Relaxed structures from a DFT study of AlN (P63mc); wurtzite structure, in shear on (11-20) along [0001]

They can include metastable forms, forms that only their symmetry keeps from distorting, and reference structures, such as a clean host or a free molecule. Many lattices were held, and may come from another functional.

The crystal (AlN), relaxed in r2SCAN with its shear strain held at 1.4% and its other strains free:
{"group": "Cc", "cell": {"a": 3.105, "b": 5.378, "c": 4.976, "beta": 90.8}, "sites": [["Al", "4a", 0.0008, 0.3333, 0.9977], ["N", "4a", 0.4992, 0.1666, 0.8793]]}

The crystal (AlN), relaxed in r2SCAN with its shear strain held at 3.5% and its other strains free:
{"group": "Cc", "cell": {"a": 3.105, "b": 5.379, "c": 4.977, "beta": 92.01}, "sites": [["Al", "4a", 0.0019, 0.3333, 0.9978], ["N", "4a", 0.4981, 0.1665, 0.8792]]}

The crystal (AlN), relaxed in r2SCAN with its shear strain held at 7% and its other strains free:
{"group": "Cc", "cell": {"a": 3.104, "b": 5.381, "c": 4.982, "beta": 94.02}, "sites": [["Al", "4a", 0.0038, 0.3333, 0.9981], ["N", "4a", 0.4962, 0.1659, 0.8789]]}

The crystal (AlN), relaxed in r2SCAN with its shear strain held at 10.5% and its other strains free:
{"group": "Cc", "cell": {"a": 3.103, "b": 5.387, "c": 4.99, "beta": 96.03}, "sites": [["Al", "4a", 0.0057, 0.3333, 0.9985], ["N", "4a", 0.4943, 0.1649, 0.8785]]}

The crystal (AlN), relaxed in r2SCAN with its shear strain held at 14% and its other strains free:
{"group": "Cc", "cell": {"a": 3.101, "b": 5.393, "c": 5.002, "beta": 98.06}, "sites": [["Al", "4a", 0.0077, 0.3334, 0.9992], ["N", "4a", 0.4923, 0.1637, 0.8778]]}

The crystal (AlN), relaxed in r2SCAN with its shear strain held at 17.5% and its other strains free:
{"group": "Cc", "cell": {"a": 3.098, "b": 5.403, "c": 5.018, "beta": 100.1}, "sites": [["Al", "4a", 0.0099, 0.3333, 0.0001], ["N", "4a", 0.4901, 0.1617, 0.8769]]}

The crystal (AlN), relaxed in r2SCAN with its shear strain held at 21% and its other strains free:
{"group": "Cc", "cell": {"a": 3.092, "b": 5.414, "c": 5.04, "beta": 102.17}, "sites": [["Al", "4a", 0.0123, 0.3332, 0.0013], ["N", "4a", 0.4877, 0.1594, 0.8757]]}

The crystal (AlN), relaxed in r2SCAN with its shear strain held at 24.5% and its other strains free:
{"group": "Cc", "cell": {"a": 3.082, "b": 5.425, "c": 5.071, "beta": 104.29}, "sites": [["Al", "4a", 0.0152, 0.3335, 0.0031], ["N", "4a", 0.4848, 0.1572, 0.8739]]}

The crystal (AlN), relaxed in r2SCAN with its shear strain held at 31.5% and its other strains free:
{"group": "Cc", "cell": {"a": 3.021, "b": 5.451, "c": 5.078, "beta": 105.36}, "sites": [["Al", "4a", 0.2331, 0.4163, 0.0096], ["N", "4a", 0.1439, 0.0996, 0.8674]]}

The crystal (AlN), relaxed in r2SCAN with its shear strain held at 28% and its other strains free:
{"group": "Cc", "cell": {"a": 3.063, "b": 5.438, "c": 5.113, "beta": 106.49}, "sites": [["Al", "4a", 0.0193, 0.3336, 0.0056], ["N", "4a", 0.4807, 0.1541, 0.8714]]}

The crystal (AlN), relaxed in r2SCAN with its shear strain held at 35% and its other strains free:
{"group": "Cc", "cell": {"a": 2.726, "b": 5.46, "c": 4.975, "beta": 96.67}, "sites": [["Al", "4a", 0.1886, 0.4122, 0.0382], ["N", "4a", 0.1884, 0.1111, 0.8388]]}

The crystal (AlN), relaxed in PBEsol with its shear strain held at 1.4% and its other strains free:
{"group": "Cc", "cell": {"a": 3.114, "b": 5.395, "c": 4.985, "beta": 90.8}, "sites": [["Al", "4a", 0.0008, 0.3333, 0.9975], ["N", "4a", 0.4992, 0.1666, 0.8795]]}

The crystal (AlN), relaxed in PBEsol with its shear strain held at 3.5% and its other strains free:
{"group": "Cc", "cell": {"a": 3.114, "b": 5.395, "c": 4.986, "beta": 92.01}, "sites": [["Al", "4a", 0.002, "1/3", 0.9976], ["N", "4a", 0.498, 0.1665, 0.8794]]}

The crystal (AlN), relaxed in PBEsol with its shear strain held at 7% and its other strains free:
{"group": "Cc", "cell": {"a": 3.113, "b": 5.398, "c": 4.992, "beta": 94.02}, "sites": [["Al", "4a", 0.0041, 0.3333, 0.9979], ["N", "4a", 0.4959, 0.1659, 0.8791]]}

The crystal (AlN), relaxed in PBEsol with its shear strain held at 10.5% and its other strains free:
{"group": "Cc", "cell": {"a": 3.111, "b": 5.403, "c": 5.001, "beta": 96.03}, "sites": [["Al", "4a", 0.0061, 0.3333, 0.9984], ["N", "4a", 0.4939, 0.1649, 0.8786]]}

The crystal (AlN), relaxed in PBEsol with its shear strain held at 14% and its other strains free:
{"group": "Cc", "cell": {"a": 3.107, "b": 5.41, "c": 5.014, "beta": 98.07}, "sites": [["Al", "4a", 0.0084, 0.3333, 0.9991], ["N", "4a", 0.4916, 0.1635, 0.8779]]}

The crystal (AlN), relaxed in PBEsol with its shear strain held at 17.5% and its other strains free:
{"group": "Cc", "cell": {"a": 3.102, "b": 5.419, "c": 5.032, "beta": 100.12}, "sites": [["Al", "4a", 0.0107, 0.3333, 0.0002], ["N", "4a", 0.4893, 0.1617, 0.8768]]}

The crystal (AlN), relaxed in PBEsol with its shear strain held at 21% and its other strains free:
{"group": "Cc", "cell": {"a": 3.093, "b": 5.43, "c": 5.057, "beta": 102.21}, "sites": [["Al", "4a", 0.0135, 0.3334, 0.0016], ["N", "4a", 0.4865, 0.1595, 0.8754]]}

The crystal (AlN), relaxed in PBEsol with its shear strain held at 24.5% and its other strains free:
{"group": "Cc", "cell": {"a": 3.078, "b": 5.442, "c": 5.091, "beta": 104.35}, "sites": [["Al", "4a", 0.017, 0.3334, 0.0036], ["N", "4a", 0.483, 0.1568, 0.8734]]}

The crystal (AlN), relaxed in PBEsol with its shear strain held at 31.5% and its other strains free:
{"group": "Cc", "cell": {"a": 2.988, "b": 5.461, "c": 5.093, "beta": 104.48}, "sites": [["Al", "4a", 0.2293, 0.4167, 0.012], ["N", "4a", 0.1477, 0.1006, 0.865]]}

The crystal (AlN), relaxed in PBEsol with its shear strain held at 29.75% and its other strains free:
{"group": "Cc", "cell": {"a": 3.026, "b": 5.459, "c": 5.132, "beta": 106.33}, "sites": [["Al", "4a", 0.2325, 0.4167, 0.0088], ["N", "4a", 0.1445, 0.0984, 0.8682]]}

The crystal (AlN), relaxed in PBEsol with its shear strain held at 28% and its other strains free:
{"group": "Cc", "cell": {"a": 3.049, "b": 5.453, "c": 5.141, "beta": 106.62}, "sites": [["Al", "4a", 0.0225, 0.3333, 0.0067], ["N", "4a", 0.4775, 0.1535, 0.8703]]}

The crystal (AlN), relaxed in RPBE with its shear strain held at 1.4% and its other strains free:
{"group": "Cc", "cell": {"a": 3.145, "b": 5.449, "c": 5.045, "beta": 90.8}, "sites": [["Al", "4a", 0.0008, 0.3334, 0.9978], ["N", "4a", 0.4992, 0.1666, 0.8792]]}

The crystal (AlN), relaxed in RPBE with its shear strain held at 3.5% and its other strains free:
{"group": "Cc", "cell": {"a": 3.145, "b": 5.449, "c": 5.047, "beta": 92.01}, "sites": [["Al", "4a", 0.0019, 0.3333, 0.9979], ["N", "4a", 0.4981, 0.1664, 0.8791]]}

The crystal (AlN), relaxed in RPBE with its shear strain held at 7% and its other strains free:
{"group": "Cc", "cell": {"a": 3.145, "b": 5.453, "c": 5.051, "beta": 94.02}, "sites": [["Al", "4a", 0.0037, 0.3334, 0.9981], ["N", "4a", 0.4963, 0.1659, 0.8789]]}

The crystal (AlN), relaxed in RPBE with its shear strain held at 10.5% and its other strains free:
{"group": "Cc", "cell": {"a": 3.144, "b": 5.457, "c": 5.059, "beta": 96.03}, "sites": [["Al", "4a", 0.0056, 0.3333, 0.9985], ["N", "4a", 0.4944, 0.1649, 0.8785]]}

The crystal (AlN), relaxed in RPBE with its shear strain held at 14% and its other strains free:
{"group": "Cc", "cell": {"a": 3.142, "b": 5.464, "c": 5.071, "beta": 98.06}, "sites": [["Al", "4a", 0.0076, 0.3335, 0.9992], ["N", "4a", 0.4924, 0.1636, 0.8778]]}

The crystal (AlN), relaxed in RPBE with its shear strain held at 17.5% and its other strains free:
{"group": "Cc", "cell": {"a": 3.14, "b": 5.474, "c": 5.086, "beta": 100.1}, "sites": [["Al", "4a", 0.0097, 0.3334, 0.0001], ["N", "4a", 0.4903, 0.1616, 0.8769]]}

The crystal (AlN), relaxed in RPBE with its shear strain held at 21% and its other strains free:
{"group": "Cc", "cell": {"a": 3.134, "b": 5.486, "c": 5.109, "beta": 102.17}, "sites": [["Al", "4a", 0.0121, 0.3334, 0.0013], ["N", "4a", 0.4879, 0.1594, 0.8757]]}

The crystal (AlN), relaxed in RPBE with its shear strain held at 24.5% and its other strains free:
{"group": "Cc", "cell": {"a": 3.125, "b": 5.497, "c": 5.14, "beta": 104.28}, "sites": [["Al", "4a", 0.0148, 0.3337, 0.0031], ["N", "4a", 0.4852, 0.157, 0.8739]]}

The crystal (AlN), relaxed in RPBE with its shear strain held at 28% and its other strains free:
{"group": "Cc", "cell": {"a": 3.111, "b": 5.51, "c": 5.179, "beta": 106.45}, "sites": [["Al", "4a", 0.0182, 0.334, 0.0053], ["N", "4a", 0.4818, 0.1542, 0.8717]]}

The crystal (AlN), relaxed in RPBE with its shear strain held at 31.5% and its other strains free:
{"group": "Cc", "cell": {"a": 3.069, "b": 5.525, "c": 5.148, "beta": 105.52}, "sites": [["Al", "4a", 0.2339, 0.4158, 0.0091], ["N", "4a", 0.1431, 0.0994, 0.8679]]}

The crystal (AlN), relaxed in RPBE with its shear strain held at 35% and its other strains free:
{"group": "Cc", "cell": {"a": 2.774, "b": 5.54, "c": 5.039, "beta": 96.97}, "sites": [["Al", "4a", 0.1914, 0.4116, 0.0363], ["N", "4a", 0.1856, 0.1101, 0.8407]]}

The crystal (AlN), relaxed in RPBE with its shear strain held at 29.19% and its other strains free:
{"group": "Cc", "cell": {"a": 3.097, "b": 5.515, "c": 5.198, "beta": 107.25}, "sites": [["Al", "4a", 0.0205, 0.3339, 0.0066], ["N", "4a", 0.4795, 0.1529, 0.8704]]}
